Relaxed surfaces of K6PtSb2 (R-3m)

Miller indices refer to the conventional cell with roughly a = 6.0 Å, c = 32.3 Å. A slab's termination, or an adsorbate's site, needn't be the most stable one. Unless it was free, the lattice is the bulk crystal's, which may come from another functional.

A (0001) slab with C added as an adsorbate (1 C, 6 K, 1 Pt and 2 Sb atoms), relaxed in RPBE with the first 6 atoms held:
10
Lattice="6.1472 0 0 -3.0736 5.3236 0 0 0 24.9162" pbc="T T F"
K 0 0 6.508
K 3.074 1.775 8.38
Sb 0 3.549 8.52
K 0 0 10.284
Pt 0 3.549 11.208
K 3.074 1.775 12.132
Sb 0 3.748 13.807
K 0 0.358 14.626
C 3.074 0.245 14.757
K 3.074 2.262 16.609

A (0001) slab with C added as an adsorbate (1 C, 6 K, 1 Pt and 2 Sb atoms), relaxed in RPBE with the first 6 atoms held:
10
Lattice="6.1472 0 0 -3.0736 5.3236 0 0 0 24.9162" pbc="T T F"
K 0 0 6.508
K 3.074 1.775 8.38
Sb 0 3.549 8.52
K 0 0 10.284
Pt 0 3.549 11.208
K 3.074 1.775 12.132
Sb -0.264 3.397 13.825
K 2.876 5.209 14.422
C 0.686 3.945 15.594
K 2.873 1.659 16.312

A (0001) slab with C added as an adsorbate (1 C, 6 K, 1 Pt and 2 Sb atoms), relaxed in RPBE with the first 6 atoms held:
10
Lattice="6.1472 0 0 -3.0736 5.3236 0 0 0 24.9162" pbc="T T F"
K 0 0 6.508
K 3.074 1.775 8.38
Sb 0 3.549 8.52
K 0 0 10.284
Pt 0 3.549 11.208
K 3.074 1.775 12.132
Sb 0 3.549 13.781
K 0 0 14.975
C 0 3.549 15.852
K 3.074 1.775 16.777

A (0001) slab (6 K, 1 Pt and 2 Sb atoms), relaxed in RPBE with the first 6 atoms held:
9
Lattice="6.1472 0 0 -3.0736 5.3236 0 0 0 24.9162" pbc="T T F"
K 0 0 6.508
K 3.074 1.775 8.38
Sb 0 3.549 8.52
K 0 0 10.284
Pt 0 3.549 11.208
K 3.074 1.775 12.132
Sb 0 3.571 13.902
K 0 0.026 14.036
K 3.074 1.806 15.902

A (0001) slab (6 K, 1 Pt and 2 Sb atoms), relaxed in r2SCAN+rVV10:
9
Lattice="5.8816 0 0 -2.9408 5.0936 0 0 0 24.5184" pbc="T T F"
K 0 0 7.777
Sb 0 3.396 9.593
K 2.941 1.698 9.736
K 0 0 11.35
Pt 0 3.396 12.259
K 2.941 1.698 13.168
K 0 0 14.783
Sb 0 3.396 14.926
K 2.941 1.698 16.742

A (10-11) slab (18 K, 3 Pt and 6 Sb atoms), relaxed in r2SCAN+rVV10:
27
Lattice="5.8816 0 0 -2.9408 10.7481 0 0 0 29.7747" pbc="T T F"
K 3.095 2.871 7.457
K -0.105 9.972 8.583
K 0.054 6.128 8.806
Sb 0.135 2.617 9.377
Pt -0.016 0.071 10.084
Sb 2.888 8.168 10.11
K 2.995 4.756 10.867
K 2.981 1.278 11.465
K -0.043 8.523 11.895
K 0.054 2.985 12.77
K 2.917 10.349 13.392
K 2.922 6.872 13.94
Sb 2.989 3.436 14.483
Pt 2.941 0.805 14.887
Sb -0.049 8.922 15.292
K 0.019 5.486 15.835
K 0.024 2.008 16.383
K 2.887 9.372 17.005
K 2.984 3.834 17.88
K 2.9 0.332 18.31
K -0.054 7.602 18.908
Pt 0.016 1.538 19.691
Sb 0.053 4.19 19.665
Sb 2.806 9.74 20.398
K 2.887 6.229 20.969
K 3.046 2.386 21.192
K -0.154 9.486 22.317

A (01-12) slab (18 K, 3 Pt and 6 Sb atoms), relaxed in r2SCAN+rVV10 with the first 9 atoms held:
27
Lattice="5.8816 0 0 0 11.1432 0 0 0 29.0618" pbc="T T F"
K 2.941 7.673 12.631
K 0 2.197 12.662
Sb 0 5.509 13.721
K 2.941 10.975 13.688
Pt 0 8.039 14.531
Sb 0 10.569 15.34
K 2.941 5.102 15.374
K 0 2.738 16.4
K 2.941 8.404 16.43
K 0 8.348 7.575
K 2.941 4.078 7.861
K 0 0.673 8.811
Sb 2.941 7.336 9.187
Pt 2.941 9.886 9.841
K 0 5.754 10.218
Sb 2.941 1.28 10.476
K 0 9.464 11.518
K 2.941 4.38 11.789
K 2.941 0.554 17.273
K 0 6.614 17.544
Sb 2.941 3.654 18.586
K 0 10.324 18.844
Pt 2.941 6.191 19.221
Sb 2.941 8.741 19.874
K 0 4.262 20.251
K 2.941 0.856 21.201
K 0 7.729 21.487

A (10-10) slab (42 K, 7 Pt and 14 Sb atoms), relaxed in r2SCAN+rVV10 with the first 27 atoms held:
63
Lattice="5.8816 0 0 0 31.8395 0 0 0 29.1429" pbc="T T F"
Pt 2.941 0 12.874
Sb 2.941 2.656 12.874
K 2.941 6.134 12.874
K 2.941 9.686 12.874
K 2.941 13.153 12.874
K 2.941 18.686 12.874
K 2.941 22.153 12.874
K 2.941 25.706 12.874
Sb 2.941 29.183 12.874
K 0 0.927 14.571
K 0 4.479 14.571
Sb 0 7.957 14.571
Pt 0 10.613 14.571
Sb 0 13.27 14.571
K 0 16.747 14.571
K 0 20.299 14.571
K 0 23.766 14.571
K 0 29.3 14.571
K 2.941 2.54 16.269
K 2.941 8.073 16.269
K 2.941 11.54 16.269
K 2.941 15.092 16.269
Sb 2.941 18.57 16.269
Pt 2.941 21.226 16.269
Sb 2.941 23.883 16.269
K 2.941 27.36 16.269
K 2.941 30.913 16.269
K 0 6.747 7.464
K 0 14.175 7.563
K 0 10.439 8.165
K 2.941 24.413 9.213
Sb 2.941 8.155 9.259
K 2.941 4.623 9.425
Sb 2.941 13.352 9.42
K 2.941 16.858 9.457
Pt 2.941 10.742 9.75
K 2.941 20.609 9.746
K 0 2.554 11.043
Sb 0 18.589 11.011
K 0 8.007 11.104
Sb 0 23.828 11.118
K 0 27.295 11.116
K 0 15.118 11.241
K 0 11.594 11.357
Pt 0 21.203 11.365
K 0 30.909 11.381
K 0 21.975 17.711
Pt 0 31.72 17.734
K 0 9.92 17.901
K 0 6.025 18.017
K 0 25.649 17.998
Sb 0 29.108 18.025
Sb 0 2.483 18.105
K 0 13.851 18.12
K 0 18.273 18.245
K 2.941 0.47 19.37
Pt 2.941 10.124 19.518
Sb 2.941 12.712 19.51
Sb 2.941 7.541 19.645
K 2.941 4.174 19.893
K 2.941 28.497 19.92
K 0 11.92 21.24
K 0 8.121 21.344
